Relaxed structures from a DFT study of the reaction O-H* + O-SiH2(NEt2)* → (O)2SiH2* + HNEt2 (later ligand exchange; following O-H* + SiH2(NEt2)2 → O-SiH2(NEt2)* + HNEt2; the grafted Si is bonded to one O of the surface) on hydroxylated α-Al2O3(0001), with 15.3 bridging OH per nm²

They can include metastable forms and reference structures, such as a clean host or a free molecule. Learned potentials proposed many of the starting structures, and made any amorphous part.

A slab (Al49C4H32NO84Si), relaxed in r2SCAN+rVV10 with the first 35 atoms held:
171
Lattice="12.5758 0 0 -6.2879 10.891 0 0 0 25" pbc="T T F"
Al 0.001 0 6
Al 8.085 1.556 6
Al 3.594 3.112 6
Al -0.897 4.668 6
Al 7.187 6.224 6
Al 2.696 7.78 6
Al -1.796 9.335 6
O 11.002 0.59 6.137
O 1.299 1.069 6.137
O 3.871 1.453 6.137
O 6.511 2.146 6.137
O 9.383 2.625 6.137
O -0.621 3.009 6.137
O 2.019 3.702 6.137
O 4.892 4.181 6.137
O 7.464 4.565 6.137
O -2.472 5.258 6.137
O 0.401 5.737 6.137
O 2.972 6.121 6.137
O 5.612 6.814 6.137
O -4.091 7.293 6.137
O -1.519 7.677 6.137
O 1.121 8.369 6.137
O 3.994 8.848 6.137
O 6.565 9.233 6.137
O -3.37 9.925 6.137
O -0.498 10.404 6.137
O 2.074 10.789 6.137
Al 5.391 1.038 7.002
Al 0.899 2.594 7.002
Al 8.984 4.149 7.002
Al 4.492 5.705 7.002
Al 0.001 7.261 7.002
Al -4.491 8.817 7.002
Al 3.594 10.373 7.002
Al 2.696 0.519 7.28
Al 10.78 2.075 7.281
Al 6.289 3.631 7.281
Al 1.797 5.187 7.282
Al -2.694 6.742 7.28
Al 5.39 8.299 7.282
Al 0.899 9.855 7.28
O 4.277 0.064 8.278
O 6.79 0.559 8.278
O 9.598 0.933 8.279
O -0.215 1.622 8.279
O 2.298 2.115 8.276
O 5.107 2.488 8.278
O 7.869 3.177 8.281
O 10.381 3.672 8.276
O 0.616 4.046 8.279
O 3.376 4.735 8.284
O 5.89 5.226 8.276
O 8.699 5.601 8.278
O -1.113 6.288 8.281
O 1.4 6.783 8.279
O 4.204 7.154 8.284
O 6.969 7.845 8.279
O -3.092 8.338 8.276
O -0.282 8.711 8.279
O 2.478 9.401 8.28
O 4.992 9.895 8.278
O -4.775 10.269 8.278
Al 3.595 3.109 9.149
Al 7.184 6.222 9.148
Al -1.794 9.333 9.147
Al 0.002 0.001 9.151
Al 8.088 1.555 9.152
Al -0.897 4.665 9.151
Al 2.693 7.782 9.152
Al 5.391 1.037 9.609
Al 0.898 2.596 9.612
Al 8.981 4.15 9.61
Al 4.483 5.706 9.616
Al 0 7.26 9.611
Al -4.494 8.819 9.609
Al 3.593 10.374 9.612
O 8.363 0.118 10.466
O 11.187 0.48 10.468
O 1.114 0.966 10.465
O 3.873 1.673 10.46
O 6.698 2.031 10.468
O 9.197 2.521 10.466
O -0.626 3.234 10.455
O 2.208 3.585 10.467
O 4.711 4.074 10.463
O 7.463 4.788 10.463
O -2.287 5.146 10.466
O 0.221 5.641 10.476
O 2.954 6.338 10.486
O 5.798 6.701 10.461
O 8.296 7.188 10.461
O -1.524 7.899 10.459
O 1.306 8.255 10.473
O 3.806 8.741 10.461
O 6.566 9.46 10.461
O -3.186 9.814 10.464
O -0.682 10.298 10.463
Al 2.697 0.518 11.384
Al 10.781 2.079 11.386
Al 6.295 3.628 11.385
Al 1.796 5.165 11.417
Al -2.703 6.739 11.378
Al 5.397 8.303 11.384
Al 0.903 9.85 11.385
Al 12.556 0.027 11.725
Al 8.065 1.573 11.725
Al 3.582 3.125 11.715
Al -0.91 4.691 11.72
Al 7.16 6.244 11.719
Al 2.684 7.787 11.72
Al -1.821 9.356 11.714
O 4.241 7.324 12.533
O 6.944 0.434 12.611
H 4.826 0.596 12.647
O 9.608 1.105 12.57
O -0.418 1.554 12.623
O 2.459 1.996 12.607
H 0.325 2.183 12.63
O 5.122 2.648 12.564
O 7.665 3.096 12.629
O -2.04 3.566 12.613
O 0.622 4.218 12.555
O 3.187 4.645 12.619
O 6.04 5.109 12.613
H 3.931 5.271 12.632
O 8.702 5.769 12.566
O -1.321 6.225 12.619
H -0.612 6.889 12.581
O 6.77 7.769 12.623
O -2.948 8.226 12.601
H 7.525 8.381 12.645
O -0.279 8.871 12.556
O 2.275 9.305 12.633
O 5.14 9.786 12.604
O -4.767 10.439 12.567
O -2.215 10.873 12.626
H 8.42 3.708 12.652
O 1.598 6.681 12.719
H 3.034 9.913 12.667
H 7.332 0.149 13.441
H 2.86 1.705 13.429
H -1.632 3.283 13.436
H 6.443 4.824 13.436
H -2.566 7.95 13.437
H 5.511 9.491 13.439
H 9.773 1.373 13.474
H 5.293 2.906 13.469
H 0.775 4.489 13.486
H 8.859 6.043 13.469
H 4.399 7.482 13.463
H -0.125 9.111 13.47
H -4.601 10.698 13.474
Si 1.598 6.721 14.346
H 1.238 2.555 14.817
H 0.65 7.761 14.83
H 2.954 7.014 14.881
H 2.959 4.4 15.041
N 1.073 5.244 15.098
H -0.911 5.848 15.126
H -0.67 4.188 15.609
C 2.08 4.351 15.688
C -0.256 5.2 15.713
C 1.615 2.904 15.781
H 2.452 2.267 16.078
H 0.829 2.77 16.526
H 2.386 4.701 16.684
C -0.278 5.611 17.18
H 0.115 6.624 17.298
H -1.297 5.591 17.571
H 0.326 4.942 17.796

A slab (Al49C4H32NO84Si), relaxed in r2SCAN+rVV10 with the first 35 atoms held:
171
Lattice="12.5758 0 0 -6.2879 10.891 0 0 0 25" pbc="T T F"
Al 0.001 0 6
Al 8.085 1.556 6
Al 3.594 3.112 6
Al -0.897 4.668 6
Al 7.187 6.224 6
Al 2.696 7.78 6
Al -1.796 9.335 6
O 11.002 0.59 6.137
O 1.299 1.069 6.137
O 3.871 1.453 6.137
O 6.511 2.146 6.137
O 9.383 2.625 6.137
O -0.621 3.009 6.137
O 2.019 3.702 6.137
O 4.892 4.181 6.137
O 7.464 4.565 6.137
O -2.472 5.258 6.137
O 0.401 5.737 6.137
O 2.972 6.121 6.137
O 5.612 6.814 6.137
O -4.091 7.293 6.137
O -1.519 7.677 6.137
O 1.121 8.369 6.137
O 3.994 8.848 6.137
O 6.565 9.233 6.137
O -3.37 9.925 6.137
O -0.498 10.404 6.137
O 2.074 10.789 6.137
Al 5.391 1.038 7.002
Al 0.899 2.594 7.002
Al 8.984 4.149 7.002
Al 4.492 5.705 7.002
Al 0.001 7.261 7.002
Al -4.491 8.817 7.002
Al 3.594 10.373 7.002
Al 2.695 0.519 7.28
Al 10.78 2.075 7.28
Al 6.289 3.631 7.28
Al 1.797 5.187 7.282
Al -2.694 6.742 7.28
Al 5.39 8.299 7.282
Al 0.899 9.855 7.28
O 4.276 0.064 8.278
O 6.79 0.559 8.278
O 9.598 0.932 8.278
O -0.215 1.622 8.279
O 2.298 2.116 8.277
O 5.107 2.488 8.277
O 7.869 3.177 8.28
O 10.382 3.671 8.276
O 0.616 4.047 8.279
O 3.375 4.735 8.284
O 5.889 5.226 8.275
O 8.699 5.601 8.277
O -1.112 6.288 8.281
O 1.4 6.783 8.28
O 4.204 7.153 8.285
O 6.97 7.846 8.278
O -3.092 8.339 8.276
O -0.281 8.711 8.279
O 2.477 9.401 8.28
O 4.992 9.894 8.278
O -4.774 10.269 8.278
Al 3.595 3.11 9.149
Al -0.896 4.665 9.15
Al 7.185 6.222 9.148
Al -1.793 9.333 9.147
Al 0.002 0.001 9.151
Al 8.087 1.555 9.151
Al 2.692 7.781 9.152
Al 5.39 1.037 9.609
Al 0.899 2.597 9.612
Al 8.982 4.15 9.609
Al 4.483 5.706 9.616
Al 0 7.26 9.613
Al -4.494 8.819 9.608
Al 3.593 10.373 9.612
O 8.363 0.117 10.465
O 11.187 0.48 10.467
O 1.114 0.966 10.465
O 3.872 1.674 10.46
O 6.697 2.03 10.467
O 9.196 2.519 10.462
O -0.623 3.235 10.456
O 2.204 3.586 10.473
O 4.711 4.073 10.461
O 7.465 4.788 10.462
O -2.287 5.147 10.463
O 0.223 5.641 10.48
O 2.953 6.338 10.488
O 5.799 6.701 10.46
O 8.297 7.189 10.46
O -1.523 7.899 10.459
O 1.306 8.253 10.475
O 3.807 8.741 10.46
O 6.566 9.46 10.461
O -3.187 9.815 10.465
O -0.682 10.298 10.463
Al 2.697 0.519 11.385
Al 10.78 2.077 11.383
Al 6.295 3.628 11.384
Al 1.795 5.167 11.428
Al -2.702 6.74 11.378
Al 5.399 8.303 11.383
Al 0.903 9.85 11.385
Al 12.555 0.027 11.725
Al 8.065 1.572 11.724
Al 3.583 3.125 11.714
Al -0.914 4.69 11.716
Al 7.161 6.245 11.718
Al 2.688 7.787 11.72
Al -1.821 9.357 11.714
O 4.245 7.323 12.529
O 6.943 0.434 12.61
H 4.826 0.598 12.647
O 9.607 1.102 12.568
O -0.421 1.553 12.625
O 2.457 1.999 12.606
H 0.323 2.18 12.639
O 5.122 2.649 12.564
O 7.665 3.095 12.627
O -2.049 3.562 12.595
O 0.613 4.233 12.579
O 3.193 4.648 12.613
O 6.043 5.109 12.61
H 3.936 5.276 12.623
O 8.702 5.771 12.57
O -1.325 6.224 12.616
H -0.613 6.884 12.59
O 6.772 7.769 12.622
O -2.947 8.226 12.603
H 7.527 8.381 12.645
O -0.28 8.871 12.556
O 2.276 9.304 12.633
O 5.139 9.786 12.603
O -4.767 10.441 12.569
O -2.216 10.875 12.626
H 8.422 3.705 12.651
O 1.606 6.683 12.733
H 3.033 9.914 12.667
H 7.33 0.151 13.442
H 2.852 1.71 13.432
H -1.663 3.286 13.429
H 6.448 4.821 13.431
H -2.561 7.95 13.437
H 5.506 9.491 13.439
H 9.775 1.364 13.473
H 5.291 2.91 13.469
H 0.71 4.525 13.506
H 8.847 6.06 13.47
H 4.4 7.476 13.46
H -0.129 9.118 13.469
H -4.604 10.701 13.475
Si 1.616 6.777 14.358
H -1.653 5.042 14.737
H 1.205 2.61 14.827
H 0.679 7.832 14.825
H 2.93 4.434 14.887
H 2.983 7.095 14.858
N 1.085 5.339 15.19
H -1.049 3.588 15.557
C 2.13 4.399 15.629
C -1.281 4.648 15.684
C 1.646 2.961 15.762
H 2.49 2.312 16.014
C -0.051 5.434 16.12
H -0.338 6.484 16.235
H -2.073 4.732 16.433
H 0.907 2.851 16.557
H 2.548 4.73 16.593
H 0.282 5.099 17.111

A slab (Al49C4H32NO84Si), relaxed in r2SCAN+rVV10 with the first 35 atoms held:
171
Lattice="12.5758 0 0 -6.2879 10.891 0 0 0 25" pbc="T T F"
Al 0.001 0 6
Al 8.085 1.556 6
Al 3.594 3.112 6
Al -0.897 4.668 6
Al 7.187 6.224 6
Al 2.696 7.78 6
Al -1.796 9.335 6
O 11.002 0.59 6.137
O 1.299 1.069 6.137
O 3.871 1.453 6.137
O 6.511 2.146 6.137
O 9.383 2.625 6.137
O -0.621 3.009 6.137
O 2.019 3.702 6.137
O 4.892 4.181 6.137
O 7.464 4.565 6.137
O -2.472 5.258 6.137
O 0.401 5.737 6.137
O 2.972 6.121 6.137
O 5.612 6.814 6.137
O -4.091 7.293 6.137
O -1.519 7.677 6.137
O 1.121 8.369 6.137
O 3.994 8.848 6.137
O 6.565 9.233 6.137
O -3.37 9.925 6.137
O -0.498 10.404 6.137
O 2.074 10.789 6.137
Al 5.391 1.038 7.002
Al 0.899 2.594 7.002
Al 8.984 4.149 7.002
Al 4.492 5.705 7.002
Al 0.001 7.261 7.002
Al -4.491 8.817 7.002
Al 3.594 10.373 7.002
Al 2.696 0.519 7.28
Al 10.78 2.075 7.281
Al 6.289 3.63 7.281
Al 1.798 5.187 7.281
Al -2.694 6.743 7.28
Al 5.391 8.299 7.281
Al 0.899 9.855 7.28
O 4.276 0.065 8.279
O 6.79 0.559 8.279
O 9.598 0.933 8.28
O -0.215 1.623 8.28
O 2.298 2.116 8.278
O 5.107 2.489 8.278
O 7.869 3.176 8.281
O 10.382 3.67 8.277
O 0.616 4.047 8.28
O 3.376 4.735 8.284
O 5.89 5.226 8.276
O 8.7 5.6 8.278
O -1.111 6.286 8.28
O 1.4 6.782 8.278
O 4.204 7.154 8.284
O 6.969 7.845 8.278
O -3.093 8.339 8.275
O -0.282 8.711 8.278
O 2.479 9.403 8.277
O 4.993 9.895 8.277
O -4.774 10.269 8.278
Al -0.896 4.665 9.148
Al 7.186 6.222 9.148
Al 2.692 7.783 9.147
Al 0.003 0 9.151
Al 8.086 1.554 9.154
Al 3.596 3.11 9.151
Al -1.795 9.333 9.152
Al 5.389 1.035 9.613
Al 0.899 2.595 9.612
Al 8.98 4.148 9.609
Al 4.486 5.706 9.614
Al 0.001 7.265 9.611
Al -4.491 8.82 9.608
Al 3.592 10.376 9.611
O -1.53 7.894 10.448
O 8.363 0.12 10.467
O 11.188 0.48 10.468
O 1.114 0.966 10.466
O 3.871 1.676 10.464
O 6.697 2.033 10.469
O 9.199 2.521 10.468
O -0.622 3.236 10.46
O 2.206 3.589 10.467
O 4.708 4.077 10.466
O 7.463 4.787 10.463
O -2.287 5.144 10.464
O 0.223 5.642 10.481
O 2.957 6.341 10.485
O 5.8 6.7 10.46
O 8.295 7.187 10.459
O 1.316 8.257 10.461
O 3.813 8.742 10.457
O 6.567 9.459 10.461
O -3.186 9.813 10.467
O -0.686 10.296 10.463
Al 2.699 0.516 11.387
Al 10.783 2.076 11.386
Al 6.292 3.627 11.387
Al 1.803 5.175 11.406
Al -2.704 6.742 11.37
Al 5.401 8.301 11.38
Al 0.897 9.851 11.393
Al 12.556 0.023 11.723
Al 8.066 1.572 11.729
Al 3.576 3.129 11.721
Al -0.918 4.69 11.717
Al 7.162 6.242 11.718
Al 2.692 7.798 11.709
Al -1.811 9.354 11.726
H -0.603 6.882 12.534
O 4.241 7.321 12.53
O -0.268 8.888 12.529
O 6.934 0.444 12.599
O 9.611 1.104 12.571
O -0.417 1.547 12.626
O 2.447 2.001 12.609
H 0.343 2.154 12.641
O 5.115 2.657 12.57
O 7.665 3.097 12.63
O -2.035 3.563 12.617
O 0.626 4.225 12.554
O 3.17 4.649 12.625
O 6.044 5.11 12.612
O 8.707 5.767 12.564
O -1.316 6.226 12.611
O 6.773 7.767 12.623
O -2.948 8.221 12.597
H 7.529 8.378 12.642
O 2.288 9.314 12.624
O 5.143 9.781 12.605
H 3.039 9.932 12.65
O -4.767 10.437 12.569
O -2.221 10.876 12.629
H 4.83 0.586 12.655
H 8.418 3.712 12.65
H 3.914 5.274 12.654
O 1.588 6.712 12.718
H 2.843 1.717 13.436
H -1.625 3.267 13.433
H 6.45 4.819 13.432
H -2.581 7.949 13.44
H 5.525 9.482 13.434
H 7.246 0.135 13.451
H 9.769 1.37 13.476
H 5.275 2.927 13.474
H 0.813 4.417 13.475
H 8.862 6.042 13.467
H 4.409 7.48 13.457
H 0.015 8.75 13.453
H -4.601 10.696 13.474
Si 1.603 6.756 14.342
H 1.076 5.469 14.88
H 2.97 6.981 14.879
H -1.747 9.36 14.863
H -1.118 6.86 14.975
N 0.611 8.001 15.057
H 2.199 9.326 15.159
C -0.685 7.614 15.638
H 0.664 10.02 15.636
C 1.287 9.119 15.723
C -1.654 8.782 15.787
H -2.643 8.407 16.059
H -0.555 7.13 16.617
H -1.343 9.47 16.575
C 1.619 8.872 17.189
H 2.244 7.983 17.296
H 2.16 9.722 17.607
H 0.72 8.726 17.79

A slab (Al49C4H32NO84Si), relaxed in r2SCAN+rVV10 with the first 35 atoms held:
171
Lattice="12.5758 0 0 -6.2879 10.891 0 0 0 25" pbc="T T F"
Al 0.001 0 6
Al 8.085 1.556 6
Al 3.594 3.112 6
Al -0.897 4.668 6
Al 7.187 6.224 6
Al 2.696 7.78 6
Al -1.796 9.335 6
O 11.002 0.59 6.137
O 1.299 1.069 6.137
O 3.871 1.453 6.137
O 6.511 2.146 6.137
O 9.383 2.625 6.137
O -0.621 3.009 6.137
O 2.019 3.702 6.137
O 4.892 4.181 6.137
O 7.464 4.565 6.137
O -2.472 5.258 6.137
O 0.401 5.737 6.137
O 2.972 6.121 6.137
O 5.612 6.814 6.137
O -4.091 7.293 6.137
O -1.519 7.677 6.137
O 1.121 8.369 6.137
O 3.994 8.848 6.137
O 6.565 9.233 6.137
O -3.37 9.925 6.137
O -0.498 10.404 6.137
O 2.074 10.788 6.137
Al 5.39 1.038 7.002
Al 0.899 2.594 7.002
Al 8.984 4.149 7.002
Al 4.492 5.705 7.002
Al 0.001 7.261 7.002
Al -4.49 8.817 7.002
Al 3.594 10.373 7.002
Al 2.696 0.519 7.28
Al 10.78 2.075 7.281
Al 6.289 3.631 7.28
Al 1.798 5.187 7.282
Al -2.694 6.742 7.281
Al 5.39 8.299 7.282
Al 0.899 9.854 7.28
O 4.277 0.065 8.279
O 6.79 0.559 8.278
O 9.598 0.933 8.279
O -0.215 1.621 8.279
O 2.298 2.115 8.276
O 5.107 2.489 8.278
O 7.869 3.177 8.281
O 10.381 3.672 8.276
O 0.616 4.047 8.279
O 3.376 4.735 8.284
O 5.89 5.227 8.276
O 8.699 5.601 8.279
O -1.113 6.288 8.281
O 1.4 6.783 8.28
O 4.204 7.154 8.285
O 6.97 7.846 8.279
O -3.092 8.338 8.277
O -0.281 8.712 8.279
O 2.478 9.401 8.28
O 4.992 9.894 8.279
O -4.774 10.269 8.278
Al 3.595 3.11 9.149
Al 7.185 6.222 9.149
Al -1.794 9.334 9.148
Al 0.002 0.001 9.152
Al 8.087 1.555 9.151
Al -0.896 4.665 9.151
Al 2.693 7.781 9.153
Al 5.391 1.037 9.61
Al 0.898 2.596 9.612
Al 8.982 4.15 9.61
Al 4.483 5.706 9.616
Al 0 7.26 9.612
Al -4.494 8.819 9.609
Al 3.593 10.373 9.612
O 8.363 0.119 10.466
O 11.187 0.48 10.468
O 1.114 0.967 10.465
O 3.874 1.674 10.46
O 6.698 2.031 10.468
O 9.197 2.521 10.466
O -0.625 3.234 10.454
O 2.209 3.585 10.467
O 4.711 4.075 10.463
O 7.464 4.788 10.463
O -2.286 5.146 10.466
O 0.221 5.641 10.476
O 2.954 6.338 10.487
O 5.799 6.701 10.462
O 8.297 7.189 10.461
O -1.523 7.899 10.459
O 1.306 8.255 10.474
O 3.807 8.741 10.462
O 6.566 9.46 10.462
O -3.186 9.815 10.465
O -0.682 10.298 10.464
Al 2.697 0.519 11.385
Al 10.781 2.079 11.385
Al 6.295 3.629 11.384
Al 1.796 5.166 11.418
Al -2.702 6.74 11.378
Al 5.398 8.303 11.385
Al 0.903 9.85 11.386
Al 12.556 0.027 11.725
Al 8.066 1.573 11.724
Al 3.582 3.126 11.716
Al -0.911 4.691 11.72
Al 7.162 6.245 11.719
Al 2.685 7.787 11.721
Al -1.821 9.357 11.715
O 4.241 7.323 12.534
O 6.943 0.434 12.61
H 4.827 0.596 12.648
O 9.608 1.105 12.571
O -0.417 1.554 12.624
O 2.459 1.997 12.607
H 0.327 2.181 12.63
O 5.122 2.65 12.565
O 7.665 3.096 12.628
O -2.039 3.564 12.613
O 0.621 4.219 12.556
O 3.187 4.645 12.621
O 6.044 5.109 12.611
H 3.929 5.273 12.634
O 8.704 5.768 12.566
O -1.32 6.226 12.618
H -0.611 6.89 12.58
O 6.771 7.769 12.624
O -2.947 8.225 12.603
H 7.526 8.381 12.647
O -0.279 8.871 12.556
O 2.275 9.305 12.634
O 5.139 9.786 12.604
O -4.767 10.44 12.568
O -2.215 10.874 12.627
H 8.42 3.708 12.652
O 1.597 6.681 12.719
H 3.033 9.914 12.669
H 7.33 0.15 13.442
H 2.863 1.704 13.428
H -1.624 3.275 13.43
H 6.449 4.822 13.433
H -2.561 7.949 13.437
H 5.506 9.493 13.441
H 9.769 1.381 13.473
H 5.289 2.913 13.469
H 0.772 4.491 13.486
H 8.861 6.043 13.469
H 4.4 7.479 13.464
H -0.123 9.109 13.47
H -4.602 10.7 13.474
Si 1.595 6.723 14.347
H 1.224 2.557 14.817
H 0.653 7.769 14.828
H 2.952 7.009 14.883
H 2.94 4.4 15.057
N 1.058 5.252 15.101
H -0.923 5.866 15.117
H -0.692 4.207 15.607
C 2.057 4.353 15.697
C -0.274 5.217 15.71
C 1.588 2.907 15.785
H 2.421 2.27 16.095
H 0.792 2.774 16.52
H 2.357 4.702 16.696
C -0.302 5.632 17.175
H 0.083 6.647 17.294
H -1.322 5.604 17.564
H 0.304 4.967 17.793

A slab (Al49C4H32NO84Si), relaxed in r2SCAN+rVV10 with the first 35 atoms held:
171
Lattice="12.5758 0 0 -6.2879 10.891 0 0 0 25" pbc="T T F"
Al 0.001 0 6
Al 8.085 1.556 6
Al 3.594 3.112 6
Al -0.897 4.668 6
Al 7.187 6.224 6
Al 2.696 7.78 6
Al -1.796 9.335 6
O 11.002 0.59 6.137
O 1.299 1.069 6.137
O 3.871 1.453 6.137
O 6.511 2.146 6.137
O 9.383 2.625 6.137
O -0.621 3.009 6.137
O 2.019 3.702 6.137
O 4.892 4.181 6.137
O 7.464 4.565 6.137
O -2.472 5.258 6.137
O 0.401 5.737 6.137
O 2.972 6.121 6.137
O 5.612 6.814 6.137
O -4.091 7.293 6.137
O -1.519 7.677 6.137
O 1.121 8.369 6.137
O 3.994 8.848 6.137
O 6.565 9.233 6.137
O -3.37 9.925 6.137
O -0.498 10.404 6.137
O 2.074 10.788 6.137
Al 5.39 1.038 7.002
Al 0.899 2.594 7.002
Al 8.984 4.149 7.002
Al 4.492 5.705 7.002
Al 0.001 7.261 7.002
Al -4.49 8.817 7.002
Al 3.594 10.373 7.002
Al 2.696 0.519 7.28
Al 10.78 2.075 7.281
Al 6.289 3.631 7.28
Al 1.798 5.187 7.282
Al -2.694 6.742 7.281
Al 5.39 8.299 7.282
Al 0.899 9.854 7.28
O 4.277 0.065 8.279
O 6.79 0.559 8.278
O 9.598 0.933 8.279
O -0.215 1.622 8.279
O 2.298 2.115 8.276
O 5.107 2.489 8.278
O 7.869 3.177 8.28
O 10.381 3.672 8.276
O 0.616 4.046 8.279
O 3.376 4.735 8.284
O 5.89 5.227 8.276
O 8.699 5.601 8.279
O -1.113 6.288 8.281
O 1.4 6.783 8.279
O 4.204 7.154 8.285
O 6.97 7.846 8.279
O -3.092 8.339 8.277
O -0.281 8.712 8.279
O 2.478 9.401 8.28
O 4.992 9.894 8.279
O -4.774 10.269 8.278
Al 3.595 3.11 9.149
Al 7.185 6.222 9.149
Al -1.794 9.333 9.148
Al 0.002 0.001 9.151
Al 8.087 1.555 9.151
Al -0.896 4.666 9.15
Al 2.693 7.781 9.153
Al 5.391 1.037 9.61
Al 0.898 2.596 9.612
Al 8.982 4.151 9.61
Al 4.484 5.706 9.616
Al 0 7.261 9.612
Al -4.494 8.819 9.609
Al 3.593 10.373 9.612
O 8.363 0.119 10.466
O 11.187 0.48 10.468
O 1.114 0.967 10.465
O 3.874 1.674 10.46
O 6.698 2.031 10.468
O 9.197 2.521 10.466
O -0.625 3.234 10.454
O 2.209 3.585 10.467
O 4.711 4.075 10.463
O 7.464 4.788 10.463
O -2.286 5.146 10.466
O 0.221 5.641 10.475
O 2.954 6.338 10.487
O 5.799 6.701 10.462
O 8.297 7.188 10.462
O -1.523 7.899 10.459
O 1.306 8.255 10.473
O 3.806 8.741 10.462
O 6.566 9.46 10.462
O -3.187 9.815 10.465
O -0.682 10.298 10.464
Al 2.697 0.519 11.385
Al 10.781 2.079 11.384
Al 6.295 3.629 11.385
Al 1.796 5.166 11.418
Al -2.701 6.74 11.377
Al 5.398 8.303 11.385
Al 0.903 9.85 11.386
Al 12.556 0.027 11.725
Al 8.065 1.573 11.724
Al 3.582 3.126 11.717
Al -0.911 4.691 11.719
Al 7.162 6.245 11.72
Al 2.685 7.787 11.721
Al -1.821 9.358 11.715
O 4.241 7.323 12.534
O 6.943 0.435 12.61
H 4.827 0.597 12.648
O 9.608 1.105 12.57
O -0.418 1.554 12.623
O 2.459 1.997 12.608
H 0.327 2.181 12.629
O 5.122 2.65 12.565
O 7.665 3.096 12.628
O -2.039 3.565 12.613
O 0.621 4.219 12.555
O 3.186 4.645 12.622
O 6.043 5.11 12.611
H 3.928 5.273 12.635
O 8.705 5.768 12.566
O -1.32 6.226 12.616
H -0.611 6.89 12.578
O 6.771 7.769 12.624
O -2.948 8.226 12.602
H 7.525 8.381 12.647
O -0.279 8.871 12.555
O 2.275 9.305 12.634
O 5.139 9.786 12.604
O -4.767 10.44 12.569
O -2.215 10.874 12.627
H 8.421 3.708 12.651
O 1.597 6.681 12.719
H 3.033 9.915 12.667
H 7.328 0.151 13.442
H 2.861 1.705 13.429
H -1.624 3.274 13.429
H 6.447 4.822 13.434
H -2.565 7.951 13.437
H 5.505 9.494 13.441
H 9.769 1.376 13.473
H 5.29 2.912 13.47
H 0.772 4.492 13.485
H 8.867 6.034 13.47
H 4.401 7.479 13.464
H -0.122 9.106 13.47
H -4.603 10.701 13.474
Si 1.594 6.722 14.347
H 1.205 2.56 14.816
H 0.659 7.774 14.827
H 2.953 6.999 14.885
H 2.93 4.398 15.076
N 1.049 5.253 15.099
H -0.933 5.862 15.08
H -0.706 4.206 15.581
C 2.039 4.351 15.706
C -0.293 5.218 15.687
C 1.566 2.906 15.787
H 2.396 2.266 16.097
H 0.766 2.773 16.518
H 2.329 4.698 16.709
C -0.348 5.638 17.15
H 0.037 6.653 17.273
H -1.376 5.614 17.517
H 0.243 4.974 17.784
